Relaxed point defects in CdZnTe2 (I-42d)

Each is one defect in a periodic cell, named by the atoms that it adds and removes. Nearby atoms may have rearranged, and its site needn't be the most stable one. Unless it was free, the lattice is the bulk crystal's, which may come from another functional.

One interstitial H atom (Cd12HTe24Zn12, charge +1), loosely relaxed in r2SCAN+rVV10:
49
Lattice="3.1608 -9.4823 -6.2375 3.1608 9.4823 -6.2375 9.4823 -3.1608 6.2375" pbc="T T T"
Cd 6.325 -3.147 -9.4
Zn 9.555 -0.135 -9.227
Cd 6.219 3.302 -9.238
Te 4.686 -4.848 -7.836
Te 4.734 1.411 -7.792
Te 7.885 -1.489 -7.739
Zn 6.644 -5.929 -6.583
Cd 9.533 -3.18 -6.2
Cd 3.151 -3.104 -6.218
Zn 6.329 0.012 -6.229
Zn 12.652 -0.009 -6.231
Cd 9.495 3.159 -6.22
Zn 6.318 6.326 -6.226
H 5.703 -7.326 -5.479
Te 14.026 -4.76 -4.678
Te 4.893 -1.551 -4.674
Te 11.227 -1.564 -4.667
Te 7.759 1.58 -4.687
Te 4.896 4.738 -4.688
Te 7.77 -4.725 -4.613
Te 4.658 -8.137 -4.413
Zn 6.352 3.176 -3.154
Cd 9.518 -6.368 -3.104
Zn 12.629 -3.156 -3.123
Zn 6.297 -3.111 -3.111
Cd 3.126 0.011 -3.141
Cd 9.485 0.011 -3.114
Te 11.062 -10.895 -1.572
Te 11.048 -4.577 -1.57
Te 1.595 -1.745 -1.573
Te 7.897 -1.717 -1.564
Te 4.777 1.715 -1.601
Te 11.075 1.739 -1.571
Te 7.905 4.585 -1.568
Te 7.91 -8.06 -1.54
Te 4.771 -4.558 -1.53
Cd 12.542 6.223 -0.095
Zn 9.462 -3.162 -0.018
Cd 6.341 -0.001 0.026
Cd 12.64 0.006 -0.007
Zn 9.48 3.143 -0.03
Te 10.901 -7.875 1.536
Te 10.904 -1.586 1.527
Te 8.059 -4.73 1.557
Te 4.592 -1.579 1.556
Te 8.074 1.576 1.552
Zn 9.474 -6.312 3.106
Cd 6.326 -3.163 3.113
Zn 9.486 -0.038 3.08

One interstitial H atom (Cd24HTe48Zn24, charge -1), relaxed in r2SCAN+rVV10:
97
Lattice="-9.4823 -9.4823 -6.2375 9.4823 -9.4823 -6.2375 6.3215 -6.3215 12.4751" pbc="T T T"
Cd 0.081 -18.869 -12.36
Te 1.9 -17.239 -11.04
Cd 0.084 -15.899 -9.439
Te 1.566 -20.362 -7.808
Te 1.537 -14.087 -7.799
Te -4.748 -14.042 -7.788
Cd 3.168 -15.783 -6.255
Zn -6.334 -12.59 -6.26
Cd -3.168 -15.794 -6.244
Zn -0.008 -12.652 -6.239
Zn 6.336 -12.631 -6.229
Cd -3.157 -9.484 -6.208
Cd 3.166 -9.475 -6.214
Te 4.883 -20.541 -4.687
Te 1.423 -17.37 -4.687
Te -1.438 -14.216 -4.668
Te 4.912 -14.222 -4.678
Te 1.418 -11.067 -4.675
Te -4.924 -11.039 -4.662
Te 7.758 -11.032 -4.692
Te -1.413 -7.885 -4.676
Te 4.893 -7.873 -4.671
Zn -6.416 -9.396 -3.177
Cd 3.165 -18.954 -3.127
Zn -0.007 -15.808 -3.118
Zn 6.356 -15.818 -3.138
Cd -3.173 -12.61 -3.125
Cd 3.169 -12.646 -3.124
Cd 9.476 -12.614 -3.128
Zn 0.007 -9.467 -3.116
Zn 6.337 -9.461 -3.133
Cd -3.138 -6.349 -3.059
Cd 3.158 -6.296 -3.106
Te -1.595 -17.218 -1.558
Te 4.748 -17.217 -1.574
Te 1.579 -14.382 -1.568
Te 7.9 -14.36 -1.574
Te -1.587 -10.871 -1.56
Te 4.742 -10.882 -1.582
Te 1.57 -8.03 -1.554
Te 7.909 -8.032 -1.575
Te 4.717 -23.594 -1.54
Te -4.757 -8.079 -1.545
Te -1.557 -4.568 -1.543
Zn 3.171 -22.115 -0.007
Cd -0.002 -18.952 -0.004
Cd 6.279 -18.946 0.039
Zn 3.161 -15.811 -0.012
Zn 9.48 -15.757 0.01
Cd -0.005 -12.63 -0.024
Cd 6.328 -12.619 -0.029
Cd 12.617 -12.624 -0.012
Zn 3.154 -9.473 -0.014
Zn 9.467 -9.468 -0.006
Zn -3.149 -9.443 0.034
Cd -0.015 -6.315 0.041
Te 8.071 -17.382 1.549
Te -1.745 -14.214 1.545
Te 4.63 -14.24 1.514
Te 1.764 -11.085 1.517
Te 1.734 -4.696 1.543
Te 4.591 -20.569 1.591
Te 1.743 -17.385 1.559
Te 10.911 -14.209 1.58
Te 8.051 -11.049 1.561
Te -1.678 -7.943 1.614
Te 4.571 -7.884 1.562
Zn 3.169 -18.97 3.121
Cd -0.031 -15.815 3.104
Cd 6.334 -15.813 3.109
Cd 12.637 -15.84 3.114
Zn -3.227 -12.685 3.108
Zn 3.194 -12.684 3.09
Zn 9.482 -12.627 3.123
Cd 6.3 -9.479 3.122
Zn 3.154 -6.266 3.112
Zn 9.445 -18.962 3.159
Cd 0.087 -9.588 3.241
Te 1.627 -14.125 4.623
Te 4.742 -17.532 4.681
Te 11.046 -17.54 4.701
Te 7.911 -14.073 4.678
Te -1.735 -11.218 4.672
Te 4.752 -11.234 4.68
Te 11.067 -11.203 4.676
H 1.541 -10.797 4.654
Te 1.581 -7.65 4.68
Te 4.741 -4.873 4.681
Zn 0.683 -11.849 5.516
Zn 6.345 -12.631 6.235
Cd 3.048 -9.536 6.195
Zn 6.294 -6.32 6.248
Te 7.745 -11.039 7.805
Te 4.858 -7.924 7.75
Te 1.427 -11.068 7.926
Zn 6.304 -9.442 9.346
Te 7.859 -8.022 10.926
